Relaxed crystal structures

LiFeF3 (Cc), relaxed in r2SCAN+U:
{"group": "Cc", "cell": {"a": 9.001, "b": 5.099, "c": 5.499, "beta": 122.01}, "sites": [["Li", "4a", 0, 0.2477, 0], ["Fe", "4a", 0.2117, 0.249, 0.6207], ["F", "4a", 0.11, 0.4502, 0.8344], ["F", "4a", 0.2719, 0.0948, 0.321], ["F", "4a", 0.4606, 0.4139, 0.8234]]}

CdFe2F6 (C2/m), relaxed in r2SCAN+U:
{"group": "C2/m", "cell": {"a": 5.297, "b": 9.543, "c": 4.697, "beta": 90.85}, "sites": [["Cd", "2a", 0, 0, 0], ["Fe", "4h", 0, 0.3361, 0.5], ["F", "4i", 0.3424, 0, 0.7341], ["F", "8j", 0.1787, 0.1717, 0.2685]]}
